Relaxed structures from a DFT study of interstitial H in amorphous In-Zn oxide (In:Zn = 1:1)

They can include metastable forms and reference structures, such as a clean host or a free molecule. Learned potentials proposed many of the starting structures, and made any amorphous part.

A periodic cell (HIn36O90Zn36, charge -1), relaxed in r2SCAN:
163
Lattice="12.7836 0 0 0 12.7836 0 0 0 12.7836" pbc="T T T"
Zn 4.985 5.025 0.09
O 8.154 5.221 0.243
O 2.113 3.762 0.257
In 4.663 12.086 0.336
Zn 8.45 0.629 0.364
In 10.367 5.5 0.422
Zn 0.913 2.289 0.504
O 5.425 6.946 0.472
In 7.623 7.22 0.546
O 9.727 7.62 0.549
O 10.691 0.927 0.594
Zn 5.775 2.263 0.567
Zn 5.381 9.001 0.597
Zn 1.676 10.299 0.775
O 12.168 6.356 0.987
O 2.453 6.649 0.989
O 7.693 2.534 1.082
O 10.722 10.389 1.125
In 11.642 8.398 1.243
Zn 10.661 2.681 1.494
In 1.06 5.137 1.503
O 7.137 9.02 1.542
In 8.588 10.525 1.549
In 11.984 12.319 1.495
O 2.959 11.567 1.589
O 12.508 3.4 1.697
O 4.402 1.517 1.819
O 3.921 8.995 1.803
O 0.82 0.907 2.009
O 5.321 4.449 1.971
O 8.469 12.548 2.04
O 5.787 11.587 2.086
In 7.712 4.335 2.174
O 9.929 4.388 2.249
O 0.668 9.291 2.155
Zn 5.239 6.447 2.456
In 2.363 7.922 2.712
In 2.724 0.438 2.8
O 7.248 6.506 2.817
In 3.971 3.265 3.145
O 2.011 3.951 3.157
In 4.348 10.473 3.178
In 5.975 0.533 3.259
O 0.916 6.489 3.38
O 11.547 11.757 3.428
In 0.258 2.473 3.51
Zn 7.236 8.442 3.512
O 11.109 8.369 3.548
O 10.727 1.855 3.576
Zn 12.292 9.996 3.694
O 8.634 10.09 3.688
In 9.614 12.706 3.716
O 3.984 6.814 3.877
H 2.654 1.744 4.02
O 5.47 2.324 4.227
O 8.133 3.962 4.18
O 4.168 12.341 4.223
In 10.188 3.767 4.38
In 11.841 6.626 4.399
O 2.921 9.319 4.383
O 5.77 9.462 4.434
O 7.49 12.744 4.574
O 12.389 4.231 4.799
Zn 7.984 5.978 4.779
Zn 9.717 8.927 4.84
Zn 7.165 10.796 4.833
In 1.545 5.209 4.932
O 10.068 5.838 5.145
O 0.36 1.335 5.208
Zn 6.734 3.267 5.289
Zn 4.427 8.328 5.3
Zn 4.419 5.693 5.409
O 8.053 7.883 5.397
O 6.242 5.204 5.477
O 3.205 4.242 5.611
O 12.762 9.938 5.628
Zn 1.875 10.32 5.565
Zn 11.313 1.086 5.798
O 9.94 12.466 5.751
O 0.32 6.645 6.099
Zn 4.148 12.772 6.12
O 10.463 2.823 6.38
Zn 11.263 11.075 6.43
O 2.393 11.867 6.545
In 7.965 0.122 6.679
O 7.346 2.227 6.792
Zn 12.139 3.758 6.823
O 10.185 9.456 6.764
O 7.476 10.79 6.758
O 4.751 7.144 6.892
Zn 0.415 8.428 6.87
In 1.277 0.844 7.027
O 5.796 0.007 7.119
Zn 9.947 5.979 7.117
O 3.466 1.525 7.335
O 8.34 4.896 7.322
In 8.063 8.878 7.307
O 12.164 12.598 7.319
O 2.279 8.993 7.389
In 6.358 5.564 7.512
O 0.891 2.926 7.638
Zn 5.607 1.921 7.657
In 2.925 3.634 7.657
In 8.967 2.961 7.927
O 2.296 5.653 7.946
O 5.066 3.944 7.99
O 11.411 5.092 8.146
Zn 2.408 10.806 8.175
O 9.211 0.843 8.29
O 9.143 7.331 8.323
Zn 6.048 11.16 8.278
In 3.263 7.443 8.425
Zn 10.581 8.689 8.624
Zn 11.189 0.576 8.722
O 12.419 8.106 8.702
In 0.431 6.022 8.82
O 6.707 9.25 8.916
O 4.154 11.386 8.98
O 1.503 0.62 9.204
In 3.591 0.788 9.514
O 5.463 1.739 9.646
O 11.398 2.269 9.64
O 6.5 5.875 9.56
Zn 0.66 2.48 9.689
Zn 8.521 5.922 9.663
O 2.995 3.029 9.817
O 8.84 3.911 9.834
O 7.277 11.884 9.755
O 1.459 10.638 9.868
Zn 9.025 12.744 10.045
In 5.014 3.9 10.097
Zn 6.123 7.71 10.063
In 11.006 4.268 10.231
O 1.736 7.143 10.188
O 4.233 8.202 10.174
O 9.753 9.576 10.183
O 0.382 4.475 10.305
In 0.636 8.861 10.549
O 10.938 12.421 10.528
Zn 6.616 0.674 10.722
In 3.69 10.294 10.725
In 7.581 10.084 10.81
O 10.14 6.092 10.915
In 1.091 12.42 11.054
Zn 2.146 4.221 11.21
O 8.473 1.347 11.332
O 3.854 5.322 11.283
Zn 9.94 7.952 11.324
O 7.577 8.043 11.37
O 3.253 12.411 11.432
Zn 11.173 1.491 11.548
O 0.425 1.546 11.598
In 8.232 3.394 11.844
O 11.829 8.828 11.837
In 10.766 10.733 11.772
O 6.027 3.611 11.883
In 3.136 7.226 11.898
O 2.339 9.235 12.04
O 5.404 10.332 11.971
O 10.432 3.545 12.226
O 8.661 11.149 12.274
O 6.14 0.548 12.537
O 0.194 11.401 12.637

A periodic cell (HIn36O90Zn36, charge -1), relaxed in HSE06:
163
Lattice="12.7836 0 0 0 12.7836 0 0 0 12.7836" pbc="T T T"
Zn 5.043 5.056 0.061
O 8.153 5.229 0.245
O 2.09 3.774 0.266
In 4.663 12.072 0.348
Zn 8.446 0.652 0.388
In 10.365 5.499 0.418
Zn 0.905 2.294 0.514
O 5.453 6.952 0.489
In 7.638 7.231 0.526
O 9.74 7.607 0.533
O 10.711 0.94 0.597
Zn 5.788 2.271 0.575
Zn 5.389 9 0.614
Zn 1.681 10.293 0.772
O 12.165 6.348 0.972
O 2.446 6.659 0.979
O 7.706 2.552 1.076
O 10.746 10.362 1.109
In 11.661 8.384 1.226
Zn 10.681 2.695 1.497
In 1.06 5.146 1.505
O 7.164 9.021 1.527
In 8.635 10.498 1.539
In 11.983 12.322 1.484
O 2.956 11.579 1.585
O 12.522 3.407 1.728
O 4.387 1.533 1.825
O 3.916 9.01 1.813
O 5.34 4.437 1.949
O 0.808 0.905 2.013
O 8.536 12.503 2.019
O 0.675 9.271 2.145
O 5.755 11.623 2.122
In 7.736 4.346 2.168
O 9.935 4.399 2.248
Zn 5.262 6.429 2.459
In 2.377 7.916 2.706
In 2.712 0.441 2.784
O 7.26 6.505 2.826
In 3.975 3.267 3.088
O 2.035 3.954 3.162
In 4.339 10.475 3.188
In 5.903 0.534 3.32
O 0.921 6.481 3.361
O 11.536 11.752 3.4
In 0.275 2.471 3.521
O 11.117 8.355 3.542
Zn 7.245 8.453 3.498
O 10.719 1.868 3.588
Zn 12.292 9.99 3.676
O 8.635 10.065 3.674
In 9.621 12.73 3.702
O 3.997 6.806 3.872
H 2.618 1.741 3.998
O 5.434 2.346 4.229
O 8.139 3.968 4.17
O 4.124 12.338 4.239
In 10.192 3.776 4.377
In 11.849 6.626 4.385
O 2.922 9.317 4.384
O 5.772 9.47 4.422
O 7.481 12.758 4.553
O 12.396 4.226 4.796
Zn 7.978 5.984 4.774
Zn 9.722 8.915 4.834
Zn 7.186 10.798 4.817
In 1.536 5.208 4.912
O 10.084 5.834 5.136
O 0.357 1.353 5.22
Zn 6.736 3.267 5.271
Zn 4.44 8.322 5.283
Zn 4.418 5.69 5.417
O 8.058 7.885 5.403
O 6.245 5.2 5.502
O 12.765 9.94 5.615
Zn 1.878 10.315 5.575
O 3.166 4.285 5.663
O 9.928 12.485 5.727
Zn 11.301 1.108 5.795
O 0.331 6.653 6.057
Zn 4.12 12.767 6.146
O 10.454 2.845 6.384
Zn 11.266 11.092 6.408
O 2.368 11.869 6.566
In 7.956 0.127 6.657
O 7.491 10.8 6.746
O 7.329 2.228 6.79
Zn 12.143 3.765 6.827
O 10.189 9.473 6.756
O 4.736 7.141 6.891
Zn 0.418 8.416 6.862
In 1.26 0.846 7.037
O 5.793 0 7.112
Zn 9.955 5.97 7.11
In 8.078 8.889 7.291
O 12.145 12.621 7.312
O 3.454 1.529 7.353
O 8.339 4.9 7.363
O 2.271 8.991 7.402
In 6.345 5.54 7.525
O 0.889 2.917 7.649
Zn 5.596 1.909 7.672
In 2.905 3.642 7.677
In 8.951 2.957 7.915
O 5.047 3.942 8.023
O 2.278 5.657 8.007
O 11.429 5.098 8.155
Zn 2.403 10.801 8.192
O 9.191 0.847 8.278
O 9.159 7.344 8.294
Zn 6.061 11.165 8.286
In 3.256 7.44 8.413
Zn 10.595 8.688 8.6
Zn 11.17 0.571 8.73
O 12.433 8.098 8.703
In 0.423 6.022 8.871
O 6.737 9.258 8.9
O 4.15 11.375 8.992
O 1.5 0.605 9.211
In 3.575 0.77 9.508
O 6.516 5.903 9.538
Zn 8.53 5.903 9.615
O 5.433 1.714 9.659
O 11.402 2.26 9.659
Zn 0.659 2.472 9.698
O 2.976 3.024 9.828
O 8.853 3.883 9.831
O 7.273 11.874 9.779
O 1.449 10.642 9.882
Zn 6.119 7.726 10.046
Zn 9.005 12.773 10.049
In 4.978 3.864 10.113
In 11 4.252 10.233
O 1.712 7.143 10.222
O 4.215 8.198 10.155
O 9.779 9.555 10.181
O 0.365 4.47 10.325
In 0.643 8.869 10.544
O 10.911 12.41 10.53
Zn 6.593 0.658 10.748
In 3.696 10.29 10.734
In 7.639 10.068 10.781
O 10.137 6.075 10.894
In 1.117 12.418 11.072
Zn 2.141 4.228 11.222
O 8.444 1.351 11.347
O 3.859 5.326 11.284
Zn 9.983 7.932 11.315
O 7.552 8.062 11.371
O 3.256 12.408 11.429
Zn 11.194 1.465 11.548
O 0.439 1.531 11.608
In 8.24 3.399 11.84
O 11.848 8.832 11.829
In 10.772 10.723 11.765
O 6.038 3.612 11.863
In 3.109 7.221 11.885
O 2.347 9.234 12.031
O 5.367 10.339 11.999
O 10.424 3.561 12.231
O 8.685 11.106 12.266
O 6.115 0.551 12.56
O 0.196 11.411 12.638

A periodic cell (HIn36O90Zn36, charge -1), relaxed in r2SCAN:
163
Lattice="12.7836 0 0 0 12.7836 0 0 0 12.7836" pbc="T T T"
O 8.146 5.298 0.215
O 2.176 3.771 0.268
O 5.329 6.925 0.254
In 10.318 5.593 0.357
Zn 8.635 0.753 0.453
Zn 1.014 2.263 0.518
In 4.341 12.346 0.509
O 10.703 1.01 0.58
Zn 6.015 2.461 0.592
In 7.501 7.276 0.556
O 9.673 7.705 0.564
Zn 1.522 10.242 0.708
O 12.169 6.394 0.773
Zn 5.53 9.592 0.869
O 7.95 2.636 1.047
O 2.452 6.686 0.989
In 11.624 8.388 1.215
O 10.786 10.428 1.168
Zn 10.62 2.824 1.365
In 1.011 5.172 1.371
In 11.925 12.363 1.518
O 12.491 3.449 1.565
O 5.379 4.022 1.627
In 8.675 10.467 1.581
O 2.902 11.247 1.611
O 7.192 9.014 1.742
O 0.764 0.93 2.015
O 4.241 8.691 2.032
O 8.474 12.513 2.012
O 3.856 1.098 2.103
O 0.631 9.225 2.146
O 5.632 11.451 2.064
In 7.722 4.441 2.178
O 9.959 4.494 2.244
Zn 4.918 6.76 2.238
O 6.903 6.464 2.639
In 2.284 7.909 2.745
In 3.912 3.105 2.833
In 2.323 12.667 3.088
O 1.993 3.694 3.167
O 0.804 6.372 3.221
In 5.817 0.398 3.313
In 4.313 10.33 3.346
In 0.152 2.534 3.401
O 11.585 11.828 3.503
O 11.117 8.382 3.551
O 10.797 1.876 3.706
O 3.63 6.435 3.709
Zn 6.977 8.178 3.667
Zn 12.28 10.012 3.68
O 8.774 10.315 3.785
In 9.503 12.482 3.774
O 5.467 2.333 3.992
O 8.15 4.035 4.188
In 10.22 3.825 4.345
In 11.913 6.679 4.443
O 4.277 12.189 4.42
O 2.778 9.271 4.452
H 0.273 0.299 4.648
O 7.398 12.678 4.583
In 1.691 5.199 4.742
O 5.677 9.339 4.671
O 12.478 4.18 4.805
Zn 9.704 8.936 4.809
Zn 7.117 10.697 4.864
Zn 1.689 10.864 5.022
O 0.411 1.167 5.082
Zn 8.076 5.856 5.147
Zn 6.641 3.261 5.158
O 10.185 5.848 5.203
Zn 4.438 5.821 5.325
O 8.079 7.854 5.353
O 6.2 5.184 5.48
O 0.019 10.009 5.639
O 3.257 4.287 5.653
Zn 11.152 1.181 5.77
Zn 4.068 8.591 5.831
O 9.884 12.482 5.8
O 0.542 6.712 5.982
Zn 4.156 12.671 6.27
O 10.477 2.915 6.389
Zn 11.261 11.09 6.428
O 2.351 11.807 6.599
In 7.92 0.126 6.674
O 7.298 2.263 6.697
Zn 0.706 8.502 6.745
O 10.2 9.467 6.749
Zn 12.198 3.814 6.794
O 7.473 10.78 6.783
O 4.774 7.088 6.971
In 1.272 0.774 7.113
O 8.337 5 7.147
O 5.825 0.013 7.223
Zn 10.041 6.017 7.173
O 12.091 12.717 7.241
In 8.126 8.9 7.336
O 3.454 1.476 7.353
O 2.615 8.857 7.35
In 6.298 5.54 7.527
O 0.892 2.844 7.554
In 2.92 3.603 7.604
Zn 5.632 1.913 7.71
In 8.905 3.035 7.821
O 5.077 3.885 8.025
O 11.506 5.133 8.127
O 2.338 5.585 8.053
Zn 2.469 10.653 8.133
O 9.159 0.93 8.282
O 9.235 7.369 8.325
Zn 6.077 11.155 8.346
In 3.358 7.303 8.599
O 12.574 8.155 8.616
Zn 10.714 8.727 8.595
Zn 11.136 0.652 8.699
In 0.492 6.074 8.844
O 6.762 9.281 8.944
O 4.157 11.367 9.005
O 1.469 0.592 9.225
In 3.567 0.73 9.517
O 6.589 5.954 9.519
O 5.429 1.663 9.702
O 11.465 2.297 9.654
Zn 0.726 2.494 9.707
O 8.908 3.972 9.717
Zn 8.551 6.007 9.677
O 2.918 2.965 9.804
O 1.496 10.595 9.839
O 7.249 11.942 9.838
Zn 8.98 0.063 10.047
In 4.935 3.77 10.1
Zn 6.185 7.743 10.089
O 9.808 9.607 10.125
In 11.05 4.306 10.185
O 4.312 8.235 10.241
O 0.405 4.5 10.308
O 1.81 7.128 10.252
O 10.905 12.478 10.514
In 0.694 8.831 10.579
In 7.564 10.133 10.848
In 3.741 10.325 10.798
Zn 6.529 0.633 10.919
O 10.159 6.141 10.891
In 1.05 12.384 11.025
Zn 2.154 4.276 11.21
O 3.868 5.294 11.193
Zn 9.876 8.012 11.314
O 8.38 1.347 11.394
O 7.644 8.085 11.39
Zn 11.263 1.508 11.529
O 3.179 12.414 11.455
O 0.478 1.538 11.617
In 8.304 3.454 11.746
O 6.186 3.661 11.718
In 10.783 10.75 11.74
O 11.847 8.863 11.825
In 3.326 7.259 11.977
O 5.479 10.472 11.977
O 2.385 9.229 12.065
O 10.437 3.607 12.169
O 8.715 11.07 12.312
O 0.127 11.431 12.623
O 5.849 0.753 12.685
Zn 5.137 5.029 12.721

A periodic cell (HIn36O90Zn36, charge -1), relaxed in HSE06:
163
Lattice="12.7836 0 0 0 12.7836 0 0 0 12.7836" pbc="T T T"
O 8.139 5.308 0.212
O 2.163 3.789 0.275
In 10.305 5.611 0.341
O 5.323 6.922 0.252
Zn 8.664 0.798 0.496
Zn 1.002 2.276 0.523
In 7.488 7.279 0.538
O 9.67 7.711 0.55
In 4.295 12.384 0.541
O 10.716 1.038 0.582
Zn 6.039 2.482 0.586
Zn 1.507 10.232 0.689
O 12.151 6.4 0.758
Zn 5.53 9.633 0.885
O 2.438 6.709 0.966
O 7.955 2.66 1.055
O 10.798 10.406 1.147
In 11.631 8.387 1.187
In 1.002 5.201 1.34
Zn 10.659 2.86 1.365
In 8.707 10.423 1.539
In 11.896 12.372 1.518
O 12.516 3.482 1.578
O 5.356 4.016 1.621
O 2.878 11.249 1.589
O 7.199 9.017 1.712
O 0.73 0.935 2.016
O 4.232 8.706 2.029
O 8.544 12.454 1.988
O 3.803 1.071 2.15
O 0.632 9.205 2.131
O 5.585 11.469 2.075
In 7.754 4.467 2.173
O 9.966 4.526 2.236
Zn 4.926 6.78 2.239
O 6.912 6.474 2.625
In 2.288 7.903 2.737
In 3.912 3.079 2.81
In 2.251 12.628 3.075
O 2.023 3.672 3.197
O 0.817 6.356 3.194
In 5.754 0.373 3.367
In 0.177 2.56 3.407
In 4.288 10.323 3.354
O 11.53 11.797 3.475
O 11.124 8.364 3.554
O 10.866 1.953 3.701
O 3.636 6.447 3.712
Zn 7.012 8.194 3.655
Zn 12.283 9.998 3.668
O 8.73 10.247 3.776
In 9.452 12.342 3.79
O 5.468 2.324 3.972
O 8.166 4.05 4.176
In 10.236 3.851 4.339
In 11.934 6.669 4.42
O 2.768 9.261 4.447
O 4.293 12.132 4.475
O 7.377 12.645 4.573
H 0.384 0.337 4.679
In 1.699 5.201 4.725
O 5.664 9.316 4.652
O 12.501 4.206 4.815
Zn 9.713 8.905 4.817
Zn 7.075 10.675 4.891
Zn 1.7 10.881 5.038
O 0.443 1.211 5.106
Zn 6.658 3.252 5.132
Zn 8.079 5.851 5.173
O 10.208 5.854 5.194
Zn 4.44 5.8 5.322
O 8.08 7.85 5.371
O 6.202 5.166 5.494
O 0.023 10.017 5.627
Zn 11.152 1.197 5.691
O 3.23 4.313 5.692
Zn 4.062 8.574 5.821
O 9.872 12.508 5.779
O 0.569 6.734 5.926
Zn 4.136 12.664 6.306
O 10.478 2.923 6.385
Zn 11.277 11.109 6.421
O 2.328 11.821 6.637
In 7.911 0.131 6.661
O 7.289 2.261 6.694
Zn 0.719 8.497 6.727
O 10.208 9.488 6.747
Zn 12.206 3.813 6.796
O 7.491 10.786 6.79
O 4.755 7.068 6.971
In 1.256 0.784 7.138
O 5.831 0.011 7.229
O 8.339 5 7.158
Zn 10.061 6.004 7.165
O 12.077 12.744 7.229
In 8.153 8.914 7.344
O 3.453 1.483 7.377
O 2.62 8.859 7.358
In 6.282 5.519 7.527
O 0.895 2.844 7.58
In 2.909 3.609 7.624
Zn 5.627 1.908 7.727
In 8.904 3.031 7.801
O 5.065 3.884 8.058
O 11.524 5.135 8.138
O 2.321 5.584 8.093
Zn 2.465 10.65 8.155
O 9.135 0.933 8.278
O 9.259 7.375 8.297
Zn 6.092 11.168 8.366
In 3.345 7.301 8.591
O 12.597 8.138 8.616
Zn 10.739 8.722 8.582
Zn 11.109 0.66 8.69
In 0.49 6.07 8.89
O 6.79 9.293 8.939
O 4.154 11.363 9.023
O 1.472 0.582 9.24
In 3.557 0.719 9.517
O 6.614 5.982 9.48
Zn 8.566 5.991 9.63
O 5.404 1.647 9.719
O 11.465 2.294 9.668
Zn 0.723 2.49 9.72
O 8.919 3.95 9.704
O 2.906 2.963 9.817
O 1.473 10.602 9.85
O 7.24 11.942 9.87
Zn 8.957 0.085 10.06
In 4.909 3.739 10.12
Zn 6.189 7.753 10.067
O 9.835 9.59 10.114
In 11.044 4.296 10.188
O 4.307 8.227 10.221
O 0.387 4.504 10.335
O 1.812 7.13 10.269
O 10.877 12.472 10.509
In 0.711 8.832 10.573
In 3.765 10.325 10.811
O 10.153 6.134 10.876
In 7.554 10.13 10.854
Zn 6.509 0.627 10.953
In 1.071 12.379 11.042
Zn 2.154 4.284 11.215
O 3.874 5.289 11.191
Zn 9.853 8.005 11.301
O 8.353 1.353 11.423
O 7.637 8.089 11.386
Zn 11.279 1.475 11.521
O 3.184 12.405 11.461
O 0.49 1.525 11.623
In 8.31 3.459 11.739
O 6.199 3.671 11.699
In 10.792 10.736 11.714
O 11.877 8.874 11.816
In 3.336 7.262 11.967
O 2.406 9.236 12.047
O 5.502 10.447 11.96
O 10.422 3.634 12.172
O 8.74 11.023 12.29
O 0.113 11.451 12.625
O 5.787 0.778 12.7
Zn 5.142 5.029 12.717

A periodic cell (HIn36O90Zn36, charge -1), relaxed in r2SCAN:
163
Lattice="12.7836 0 0 0 12.7836 0 0 0 12.7836" pbc="T T T"
O 8.15 5.271 0.173
O 5.348 6.96 0.191
Zn 8.735 0.632 0.369
O 2.224 3.696 0.425
In 10.311 5.583 0.352
In 7.527 7.282 0.475
O 10.723 0.966 0.59
Zn 0.958 2.184 0.602
Zn 6.123 2.355 0.621
O 9.674 7.702 0.585
In 4.072 12.549 0.623
Zn 5.543 9.746 0.832
Zn 1.539 10.312 0.76
O 12.132 6.369 0.915
O 8.063 2.587 1.007
O 2.44 6.611 1.022
O 10.779 10.423 1.17
Zn 10.628 2.812 1.326
In 11.612 8.394 1.266
In 0.949 5.159 1.537
In 8.708 10.408 1.513
O 5.485 4.037 1.55
O 7.189 9.031 1.628
In 11.925 12.314 1.587
O 12.489 3.386 1.652
O 3.51 1.336 1.904
O 4.149 8.816 1.895
O 2.686 11.408 1.892
O 5.489 11.486 1.92
O 8.446 12.48 2.027
O 0.685 0.876 2.093
In 3.612 3.357 2.142
In 7.738 4.43 2.132
Zn 5.029 6.981 2.157
O 0.631 9.236 2.173
O 9.96 4.454 2.26
O 6.993 6.495 2.566
In 2.3 7.911 2.709
In 6.434 0.472 2.799
O 1.932 3.95 3.188
In 2.351 0.252 3.294
In 4.213 10.435 3.296
O 0.828 6.471 3.371
In 0.197 2.497 3.544
O 11.548 11.7 3.546
Zn 7.161 8.227 3.553
O 11.076 8.379 3.56
O 8.711 10.201 3.737
O 3.934 6.675 3.771
Zn 12.348 9.939 3.761
In 9.503 12.269 3.828
O 10.902 1.809 3.895
O 4.82 3.048 4.149
O 8.083 3.922 4.135
In 10.172 3.773 4.355
In 11.799 6.659 4.441
O 2.88 9.139 4.44
O 5.717 9.32 4.405
O 3.974 12.239 4.368
O 7.384 12.596 4.576
Zn 4.474 5.078 4.661
O 1.326 1.258 4.831
H 4.137 2.763 4.782
Zn 7.027 10.669 4.845
O 12.395 4.17 4.859
Zn 9.702 8.933 4.868
In 1.509 5.241 4.961
Zn 6.595 3.232 5.129
Zn 8.032 5.825 5.155
O 10.091 5.79 5.214
O 8.065 7.838 5.346
Zn 4.433 8.021 5.276
O 6.175 5.212 5.449
O 0 9.93 5.696
Zn 1.96 10.176 5.715
Zn 10.997 1.164 5.788
O 3.091 4.343 5.769
O 9.827 12.375 5.854
O 0.29 6.666 6.099
Zn 4.129 12.607 6.233
O 10.376 2.933 6.426
Zn 11.3 11.097 6.393
O 7.195 2.199 6.641
In 7.856 0.058 6.691
O 7.408 10.714 6.746
O 2.351 11.776 6.683
O 10.195 9.459 6.775
In 1.335 0.86 6.93
Zn 12.108 3.791 6.864
O 4.834 7.299 7.04
Zn 0.371 8.395 6.961
O 12.108 0.101 7.064
O 8.219 5.001 7.152
Zn 9.971 5.951 7.218
O 5.759 12.714 7.216
O 3.476 1.516 7.337
In 8.053 8.843 7.315
In 6.133 5.63 7.479
O 2.215 8.98 7.492
O 0.864 2.885 7.58
Zn 5.538 1.874 7.678
In 2.878 3.66 7.711
In 8.765 3.041 7.811
O 5.03 3.901 8.012
O 2.295 5.674 8.095
O 9.14 0.941 8.235
O 11.471 5.121 8.194
O 9.166 7.339 8.339
Zn 2.297 10.779 8.345
Zn 6.015 11.095 8.36
In 3.29 7.465 8.475
Zn 11.158 0.682 8.632
Zn 10.607 8.707 8.63
O 12.42 8.055 8.794
O 6.74 9.264 8.942
In 0.473 6.041 8.991
O 4.088 11.359 9.082
O 1.46 0.586 9.161
In 3.536 0.736 9.527
O 6.499 5.92 9.517
O 5.414 1.644 9.667
O 11.47 2.282 9.654
Zn 0.724 2.476 9.685
O 8.884 3.968 9.715
Zn 8.467 6.019 9.735
O 7.27 11.917 9.774
O 2.915 2.955 9.855
O 1.137 10.651 9.863
Zn 8.99 0.052 9.991
In 4.975 3.778 10.091
Zn 6.127 7.739 10.077
In 11.028 4.28 10.184
O 4.246 8.221 10.218
O 9.806 9.628 10.166
O 0.418 4.445 10.411
O 1.769 7.128 10.353
O 10.937 12.488 10.462
In 0.665 8.827 10.654
In 7.632 10.098 10.801
Zn 6.489 0.546 10.889
O 10.162 6.112 10.919
In 3.84 10.306 10.881
In 0.978 12.404 11.01
Zn 2.182 4.199 11.316
O 3.873 5.226 11.277
O 7.722 7.991 11.285
Zn 9.929 7.993 11.323
O 8.351 1.283 11.363
Zn 11.28 1.494 11.521
O 3.098 12.336 11.509
O 0.498 1.563 11.641
In 8.331 3.389 11.721
O 6.229 3.592 11.7
In 10.828 10.774 11.735
O 5.673 10.303 11.82
O 11.814 8.839 11.893
In 3.295 7.223 11.973
O 2.396 9.283 12.101
O 10.466 3.572 12.168
O 8.748 11.144 12.288
O 5.653 0.747 12.574
Zn 5.344 5.072 12.64
O 0.1 11.445 12.653

A periodic cell (HIn36O90Zn36, charge -1), relaxed in HSE06:
163
Lattice="12.7836 0 0 0 12.7836 0 0 0 12.7836" pbc="T T T"
O 8.152 5.285 0.176
O 5.347 6.958 0.182
In 10.308 5.591 0.34
Zn 8.747 0.697 0.426
O 2.228 3.718 0.434
In 7.525 7.286 0.463
O 10.731 0.982 0.596
Zn 1.003 2.164 0.632
O 9.68 7.696 0.576
In 4.055 12.58 0.648
Zn 6.14 2.353 0.654
Zn 5.548 9.769 0.838
Zn 1.534 10.314 0.752
O 12.125 6.362 0.919
O 8.078 2.625 0.993
O 2.427 6.631 1.007
In 11.62 8.384 1.245
O 10.783 10.404 1.16
Zn 10.674 2.842 1.32
O 5.472 4.05 1.545
In 0.959 5.167 1.529
In 8.722 10.391 1.474
O 7.2 9.038 1.594
In 11.892 12.311 1.587
O 12.526 3.394 1.66
O 3.369 1.362 1.859
O 4.14 8.821 1.892
O 2.668 11.418 1.89
O 5.457 11.497 1.911
O 8.482 12.436 2.029
O 0.634 0.857 2.123
In 3.62 3.355 2.144
In 7.76 4.452 2.125
Zn 5.041 6.995 2.151
O 0.629 9.22 2.159
O 9.971 4.471 2.257
O 7.004 6.515 2.557
In 2.306 7.909 2.7
In 6.448 0.503 2.816
O 1.951 3.958 3.191
In 2.315 0.247 3.29
In 4.196 10.439 3.279
O 0.842 6.466 3.355
In 0.213 2.517 3.55
Zn 7.198 8.26 3.539
O 11.504 11.671 3.53
O 11.087 8.354 3.57
O 8.679 10.119 3.725
O 3.937 6.675 3.76
Zn 12.345 9.92 3.752
In 9.457 12.149 3.846
O 10.944 1.877 3.893
O 8.094 3.948 4.125
O 4.789 3.083 4.153
In 10.18 3.792 4.352
In 11.822 6.643 4.427
O 2.872 9.144 4.427
O 5.704 9.317 4.383
O 3.893 12.202 4.378
O 7.388 12.546 4.58
Zn 4.48 5.1 4.688
O 1.321 1.264 4.834
H 4.105 2.815 4.785
O 12.415 4.191 4.866
In 1.519 5.243 4.94
Zn 9.71 8.891 4.881
Zn 7.001 10.642 4.881
Zn 6.6 3.226 5.099
Zn 8.035 5.824 5.183
O 10.112 5.794 5.207
Zn 4.429 8.025 5.259
O 8.06 7.835 5.375
O 6.181 5.192 5.478
Zn 10.991 1.173 5.747
O 0.015 9.937 5.685
Zn 1.972 10.187 5.719
O 3.084 4.386 5.8
O 9.826 12.387 5.839
O 0.316 6.679 6.06
Zn 4.104 12.612 6.231
O 10.378 2.94 6.427
Zn 11.319 11.112 6.388
O 7.185 2.197 6.633
In 7.852 0.058 6.677
O 2.331 11.783 6.712
O 10.209 9.473 6.772
O 7.433 10.715 6.766
In 1.328 0.865 6.933
Zn 12.118 3.793 6.866
O 4.813 7.271 7.025
Zn 0.395 8.386 6.951
O 12.099 0.126 7.058
O 8.229 4.998 7.167
Zn 9.994 5.938 7.214
O 5.756 12.702 7.195
O 3.47 1.522 7.34
In 8.084 8.852 7.33
In 6.121 5.615 7.489
O 2.228 8.982 7.501
O 0.874 2.877 7.584
Zn 5.53 1.865 7.677
In 2.871 3.669 7.722
In 8.763 3.035 7.794
O 5.016 3.905 8.052
O 2.289 5.676 8.143
O 9.12 0.94 8.231
O 11.494 5.12 8.207
O 9.199 7.345 8.317
Zn 2.281 10.776 8.367
Zn 6.026 11.106 8.372
In 3.294 7.46 8.462
Zn 11.138 0.687 8.632
Zn 10.638 8.706 8.622
O 12.448 8.044 8.789
O 6.762 9.269 8.937
In 0.476 6.04 9.035
O 4.077 11.349 9.099
O 1.467 0.571 9.174
In 3.526 0.715 9.518
O 6.535 5.964 9.48
O 5.388 1.617 9.658
O 11.484 2.273 9.672
Zn 0.731 2.463 9.699
O 8.901 3.941 9.704
Zn 8.488 6.002 9.693
O 7.259 11.916 9.799
O 2.9 2.944 9.86
O 1.086 10.656 9.864
Zn 8.969 0.072 10.009
In 4.939 3.723 10.116
Zn 6.131 7.753 10.075
In 11.029 4.265 10.186
O 4.234 8.211 10.202
O 9.824 9.613 10.156
O 0.408 4.441 10.425
O 1.751 7.125 10.395
O 10.908 12.482 10.461
In 0.676 8.829 10.658
In 7.642 10.093 10.794
Zn 6.473 0.549 10.912
O 10.163 6.101 10.906
In 3.861 10.3 10.894
In 1.005 12.392 11.031
Zn 2.179 4.205 11.325
O 3.877 5.219 11.268
O 7.724 8.005 11.291
Zn 9.918 7.984 11.317
O 8.329 1.286 11.393
Zn 11.308 1.461 11.524
O 3.102 12.307 11.525
O 0.52 1.539 11.666
In 8.333 3.395 11.715
O 6.244 3.605 11.675
In 10.834 10.762 11.717
O 5.687 10.27 11.806
O 11.827 8.844 11.886
In 3.296 7.218 11.966
O 2.407 9.292 12.085
O 10.457 3.594 12.168
O 8.769 11.102 12.265
O 5.565 0.808 12.544
Zn 5.351 5.069 12.628
O 0.081 11.454 12.655
